Relaxed point defects in InSb2S4I (C2/m)

Each is one defect in a periodic cell, named by the atoms that it adds and removes. Nearby atoms may have rearranged, and its site needn't be the most stable one. Unless it was free, the lattice is the bulk crystal's, which may come from another functional.

In in place of one S atom (I6In7S23Sb12, charge -1), loosely relaxed in r2SCAN+rVV10:
48
Lattice="0 11.7016 0 -10.4067 5.8508 -0.1588 -6.4912 0 10.2149" pbc="T T T"
S -8.479 7.8 0.332
S -8.414 11.693 0.269
S -8.495 15.622 0.33
Sb -6.641 5.848 0.961
Sb -6.695 9.773 0.983
Sb -6.69 13.644 0.984
S -4.718 3.954 1.176
S -4.692 7.72 1.189
S -4.649 11.711 1.29
In -10.742 5.828 1.722
S -10.912 9.818 1.821
S -10.95 13.582 1.819
Sb -2.219 2.093 2.082
Sb -2.221 5.833 2.071
Sb -2.261 9.606 2.083
S -7.935 3.733 3.48
S -7.932 7.99 3.486
S -8.188 11.713 3.494
In -9.326 5.861 4.065
In -9.677 9.731 4.207
In -9.683 13.687 4.192
I -5.058 5.869 4.717
I -5.035 1.91 4.834
I -5.031 9.823 4.849
I -11.653 7.804 5.247
I -11.663 15.605 5.233
I -11.702 11.701 5.298
In -7.056 3.859 5.881
In -7.052 7.861 5.887
In -7.16 11.717 5.874
S -8.572 5.858 6.463
S -8.651 9.758 6.571
S -8.665 13.663 6.561
Sb -14.652 11.693 8.001
Sb -14.683 7.767 8.071
Sb -14.679 15.628 8.072
S -5.974 3.917 8.224
S -5.971 7.768 8.227
S -6.034 11.704 8.269
S -12.597 5.846 8.734
S -12.472 9.743 8.796
S -12.483 13.642 8.792
Sb -10.382 3.895 9.064
Sb -10.391 7.777 9.071
Sb -10.389 11.684 9.156
S -8.693 2.015 9.771
S -8.65 5.831 9.755
S -8.694 9.671 9.772

In in place of one S atom (I6In7S23Sb12, charge -3), loosely relaxed in r2SCAN+rVV10:
48
Lattice="0 11.7016 0 -10.4067 5.8508 -0.1588 -6.4912 0 10.2149" pbc="T T T"
S -8.382 7.76 0.21
S -8.396 15.649 0.197
S -8.487 11.708 0.269
Sb -6.603 5.853 0.831
Sb -6.65 9.704 0.888
Sb -6.695 13.699 0.89
S -4.525 3.882 1.19
S -4.552 7.832 1.19
S -4.598 11.706 1.274
S -11.021 5.859 1.948
Sb -2.238 5.848 2.034
S -10.995 9.689 2.022
S -10.975 13.726 2.004
Sb -2.362 1.977 2.088
Sb -2.344 9.735 2.088
S -8.231 3.899 3.515
S -8.232 7.821 3.523
S -8.323 11.705 3.531
In -9.74 5.856 4.17
In -9.781 9.721 4.319
In -9.776 13.685 4.306
I -5.176 1.958 4.636
I -5.171 9.77 4.645
I -5.149 5.865 4.702
I -11.794 7.776 5.385
I -11.795 15.578 5.39
I -11.727 11.682 5.501
In -7.165 11.709 5.829
In -7.12 3.923 5.878
In -7.127 7.791 5.882
S -8.713 5.852 6.515
S -8.626 9.744 6.616
S -8.623 13.666 6.609
Sb -14.54 7.761 7.935
Sb -14.554 15.633 7.919
Sb -14.453 11.711 8.043
S -5.893 11.701 8.091
S -5.926 3.906 8.201
S -5.936 7.789 8.2
S -12.399 5.862 8.679
S -12.496 9.81 8.744
S -12.52 13.593 8.744
Sb -10.055 4.076 9.075
Sb -10.067 7.599 9.074
Sb -10.213 11.693 9.173
In -7.75 5.835 9.506
S -8.534 1.891 9.846
S -8.548 9.79 9.845

In in place of one S atom (I6In7S23Sb12, charge +2, atomic moments summing to 0.5 μB), loosely relaxed in r2SCAN+rVV10:
48
Lattice="0 11.7016 0 -10.4067 5.8508 -0.1588 -6.4912 0 10.2149" pbc="T T T"
S -8.386 7.681 0.298
S -8.334 11.701 0.273
S -8.361 15.685 0.277
In -10.431 5.857 0.51
Sb -6.517 5.842 1.026
Sb -6.57 9.861 1.008
Sb -6.603 13.556 0.988
S -4.653 11.691 1.236
S -4.46 3.851 1.303
S -4.461 7.853 1.284
S -10.988 13.61 1.847
S -11.008 9.816 1.867
Sb -2.046 9.763 1.984
Sb -2.112 1.999 2.062
Sb -2.382 5.88 2.107
S -8.281 11.719 3.442
S -8.353 4.001 3.519
S -8.359 7.71 3.527
In -9.77 9.748 4.207
In -9.778 13.675 4.216
In -9.737 5.852 4.582
I -5.172 5.865 4.747
I -5.166 9.764 4.733
I -5.171 1.949 4.755
I -11.767 11.708 5.338
I -11.815 15.631 5.315
I -11.779 7.789 5.365
In -7.223 11.708 5.776
In -7.129 3.882 5.852
In -7.137 7.845 5.856
S -8.692 9.768 6.548
S -8.677 13.655 6.551
S -8.547 5.856 6.762
Sb -14.608 7.809 8.011
Sb -14.6 11.686 7.973
Sb -14.587 15.556 7.993
S -5.899 3.882 8.224
S -5.895 7.798 8.215
S -5.959 11.686 8.213
S -12.324 5.832 8.839
S -12.425 9.695 8.825
S -12.423 13.699 8.813
Sb -10.287 3.942 9.128
Sb -10.299 7.739 9.101
Sb -10.331 11.686 9.051
S -8.571 9.776 9.699
S -8.562 1.883 9.767
S -8.577 5.85 9.836

In in place of one S atom (I6In7S23Sb12, charge +4, atomic moments summing to 0.6 μB), loosely relaxed in r2SCAN+rVV10:
48
Lattice="0 11.7016 0 -10.4067 5.8508 -0.1588 -6.4912 0 10.2149" pbc="T T T"
In -10.506 5.853 0.015
S -8.414 7.667 0.191
S -8.36 11.71 0.239
S -8.409 15.72 0.178
Sb -6.822 5.847 1.035
Sb -6.639 9.894 1.002
Sb -6.658 13.537 0.982
S -4.716 11.707 1.236
S -4.345 3.756 1.382
S -4.333 7.978 1.372
S -11.081 9.765 1.948
S -11.064 13.654 1.94
Sb -2.501 2.174 2.101
Sb -2.477 9.558 2.07
Sb -2.318 5.871 2.232
S -8.335 11.697 3.412
S -8.381 4.002 3.526
S -8.381 7.692 3.524
In -9.787 9.71 4.277
In -9.787 13.677 4.281
In -9.739 5.842 4.635
I -5.128 1.97 4.694
I -5.143 9.749 4.677
I -5.162 5.852 4.773
I -11.764 7.758 5.43
I -11.749 11.683 5.404
I -11.769 15.603 5.409
In -7.211 11.702 5.675
In -7.119 3.875 5.827
In -7.126 7.819 5.822
S -8.606 9.762 6.577
S -8.608 13.634 6.58
S -8.523 5.84 6.813
Sb -14.507 15.509 7.846
Sb -14.507 7.887 7.861
Sb -14.563 11.695 7.917
S -5.801 11.702 7.94
S -5.835 3.866 8.193
S -5.835 7.829 8.179
S -12.381 9.682 8.847
S -12.377 13.728 8.838
S -12.156 5.849 8.994
Sb -10.366 11.706 9.043
Sb -10.2 7.717 9.132
Sb -10.194 4.001 9.153
S -8.497 9.874 9.844
S -8.509 1.827 9.877
S -8.522 5.86 9.928

In in place of one S atom (I6In7S23Sb12, charge -2, atomic moments summing to 0.5 μB), loosely relaxed in r2SCAN+rVV10:
48
Lattice="0 11.7016 0 -10.4067 5.8508 -0.1588 -6.4912 0 10.2149" pbc="T T T"
S -8.406 11.694 0.241
S -8.471 7.849 0.289
S -8.485 15.579 0.298
Sb -6.644 5.854 0.968
Sb -6.694 9.764 0.976
Sb -6.683 13.651 0.974
S -4.747 3.969 1.182
S -4.727 7.713 1.192
S -4.613 11.711 1.297
In -10.643 5.828 1.465
S -10.922 9.805 1.885
S -10.948 13.597 1.885
Sb -2.218 2.034 2.136
Sb -2.199 5.837 2.113
Sb -2.25 9.665 2.151
S -8.004 3.734 3.482
S -8.001 7.983 3.481
S -8.232 11.703 3.504
In -9.536 5.856 4.018
In -9.705 9.716 4.246
In -9.706 13.69 4.231
I -5.073 5.862 4.691
I -5.022 1.913 4.781
I -5.036 9.81 4.802
I -11.717 7.835 5.386
I -11.709 11.704 5.353
I -11.718 15.572 5.372
In -7.092 7.833 5.849
In -7.119 11.721 5.829
In -7.095 3.876 5.85
S -8.618 5.852 6.432
S -8.612 9.777 6.587
S -8.636 13.645 6.583
Sb -14.636 7.784 8.032
Sb -14.637 11.697 7.979
Sb -14.632 15.617 8.044
S -5.962 3.93 8.17
S -5.961 7.758 8.17
S -5.973 11.706 8.188
S -12.626 5.847 8.734
S -12.419 9.763 8.794
S -12.435 13.627 8.785
Sb -10.339 3.881 9.091
Sb -10.355 7.798 9.093
Sb -10.344 11.688 9.174
S -8.662 2.039 9.815
S -8.62 5.831 9.801
S -8.674 9.651 9.823

In in place of one Sb atom (I6In7S24Sb11, charge -2), loosely relaxed in r2SCAN+rVV10:
48
Lattice="0 11.7016 0 -10.4067 5.8508 -0.1588 -6.4912 0 10.2149" pbc="T T T"
S -8.446 7.94 0.228
S -8.375 11.704 0.177
S -8.449 15.468 0.227
Sb -6.728 9.717 0.873
Sb -6.733 13.696 0.879
S -4.456 3.838 1.305
S -4.455 7.874 1.301
S -4.438 11.705 1.265
In -6.717 5.868 1.437
S -10.987 5.852 1.937
S -11.023 9.783 1.919
S -11.021 13.627 1.921
Sb -2.354 1.959 2.05
Sb -2.356 9.748 2.039
Sb -2.343 5.854 2.062
S -8.28 3.869 3.484
S -8.282 7.83 3.471
S -8.266 11.705 3.479
In -9.782 5.847 4.203
In -9.773 9.765 4.233
In -9.778 13.631 4.239
I -5.139 9.763 4.641
I -5.128 1.951 4.654
I -5.109 5.852 4.687
I -11.746 7.807 5.388
I -11.749 11.685 5.402
I -11.747 15.568 5.387
In -7.162 3.888 5.801
In -7.154 7.805 5.784
In -7.101 11.702 5.812
S -8.651 5.848 6.524
S -8.608 9.768 6.56
S -8.62 13.622 6.573
Sb -14.627 11.698 7.887
Sb -14.499 7.774 8.049
S -5.896 7.777 8.047
Sb -14.503 15.616 8.046
S -5.89 3.926 8.057
S -5.84 11.697 8.157
S -12.298 5.852 8.753
S -12.352 9.725 8.776
S -12.345 13.681 8.785
Sb -10.375 3.979 9.133
Sb -10.375 7.724 9.127
Sb -10.075 11.705 9.172
S -8.461 1.934 9.808
S -8.556 5.852 9.803
S -8.456 9.768 9.8

Sb in place of one In atom (I16In15S64Sb33, charge +1, atomic moments summing to 0.7 μB), relaxed in r2SCAN+rVV10:
128
Lattice="6.4912 -7.8011 -10.2149 6.4912 7.8011 -10.2149 14.3223 0 10.5325" pbc="T T T"
S 12.372 0.002 -18.404
Sb 13.612 0 -15.986
I 18.221 0.006 -15.57
I 11.604 -1.995 -14.838
I 11.596 1.977 -14.844
S 14.777 -0.003 -13.69
Sb 8.795 -1.952 -12.33
Sb 8.795 1.949 -12.33
Sb 19.241 -0.002 -12.156
S 17.526 -1.95 -12.118
S 17.527 1.949 -12.119
S 11.041 -3.9 -11.482
S 11.032 0.001 -11.471
S 11.042 3.903 -11.48
Sb 13.135 -1.956 -11.122
Sb 13.136 1.959 -11.123
Sb 23.555 0.003 -10.99
S 14.838 -3.896 -10.414
S 14.828 0.001 -10.415
S 14.839 3.899 -10.415
S 8.548 -5.857 -9.866
S 8.538 -1.955 -9.852
S 8.539 1.951 -9.852
S 8.548 5.854 -9.865
S 18.961 -0.001 -9.681
Sb 10.239 -3.895 -9.145
Sb 10.227 -0.003 -9.132
Sb 10.24 3.889 -9.145
Sb 20.647 -1.953 -8.965
Sb 20.647 1.951 -8.965
S 12.346 -5.85 -8.798
S 12.328 -1.955 -8.786
S 12.329 1.952 -8.786
S 12.346 5.847 -8.797
S 22.758 -0.001 -8.64
S 5.866 -3.901 -8.11
S 5.87 0.001 -8.123
S 5.866 3.904 -8.107
S 16.284 -1.949 -7.962
S 16.284 1.949 -7.962
Sb 14.583 -3.901 -7.934
Sb 14.594 0.001 -7.929
Sb 14.583 3.904 -7.935
Sb 24.962 -1.956 -7.796
Sb 24.963 1.96 -7.797
S 8.594 -5.908 -6.553
S 8.617 -1.961 -6.569
S 8.618 1.965 -6.57
S 8.595 5.91 -6.55
S 19.027 -3.899 -6.415
S 19.028 0.003 -6.411
S 19.026 3.906 -6.416
In 7.103 -3.876 -5.797
In 7.137 0.001 -5.816
In 7.103 3.875 -5.793
In 17.543 -5.848 -5.645
In 17.547 -1.951 -5.643
In 17.546 1.954 -5.643
In 17.542 5.852 -5.645
I 11.728 -3.907 -5.404
I 11.742 0.007 -5.376
I 11.728 3.919 -5.403
I 22.155 -1.942 -5.218
I 22.151 1.962 -5.22
I 5.142 -1.956 -4.667
I 5.141 1.936 -4.666
I 15.545 -3.908 -4.518
I 15.55 -0.01 -4.522
I 15.543 3.888 -4.519
In 9.81 -5.825 -4.21
In 9.754 -1.946 -4.244
In 9.753 1.942 -4.244
In 9.809 5.821 -4.209
In 20.157 -3.902 -4.091
In 20.157 -0.002 -4.087
In 20.156 3.901 -4.091
S 8.271 -3.918 -3.498
S 8.266 -0.004 -3.487
S 8.273 3.91 -3.495
S 18.674 -5.854 -3.32
S 18.676 -1.954 -3.318
S 18.676 1.948 -3.318
S 18.674 5.848 -3.32
Sb 2.305 -1.952 -2.129
Sb 2.305 1.95 -2.13
Sb 12.74 -3.894 -1.951
Sb 12.728 -0.002 -1.966
Sb 12.739 3.892 -1.95
S 11.028 -1.949 -1.935
S 11.028 1.947 -1.935
S 21.421 -3.903 -1.775
S 21.421 -0.001 -1.772
S 21.421 3.902 -1.775
S 4.56 0.001 -1.279
S 14.96 -5.848 -1.096
S 14.964 -1.951 -1.096
S 14.965 1.956 -1.096
S 14.96 5.851 -1.096
Sb 6.664 -1.945 -0.919
Sb 6.664 1.948 -0.919
Sb 17.073 -3.89 -0.766
Sb 17.08 0.003 -0.763
Sb 17.074 3.895 -0.765
S 8.353 0.002 -0.2
S 18.761 -5.848 -0.049
S 18.762 -1.949 -0.038
S 18.763 1.953 -0.037
S 18.761 5.854 -0.048
S 12.468 -3.896 0.524
S 12.469 -0.001 0.519
S 12.468 3.894 0.524
Sb 3.751 -0.002 1.053
Sb 14.151 -1.947 1.246
Sb 14.149 1.943 1.245
S 16.277 -3.909 1.583
S 16.268 -0.001 1.58
S 16.279 3.908 1.585
S 9.788 -1.948 2.251
Sb 8.088 0.002 2.28
S 9.788 1.95 2.252
Sb 18.485 -1.942 2.44
Sb 18.485 1.946 2.441
S 12.533 0.004 3.8
I 15.661 -1.938 4.995
I 15.66 1.962 4.995
I 9.058 -0.009 5.697
In 13.664 -0.001 6.122
S 14.931 0 8.436
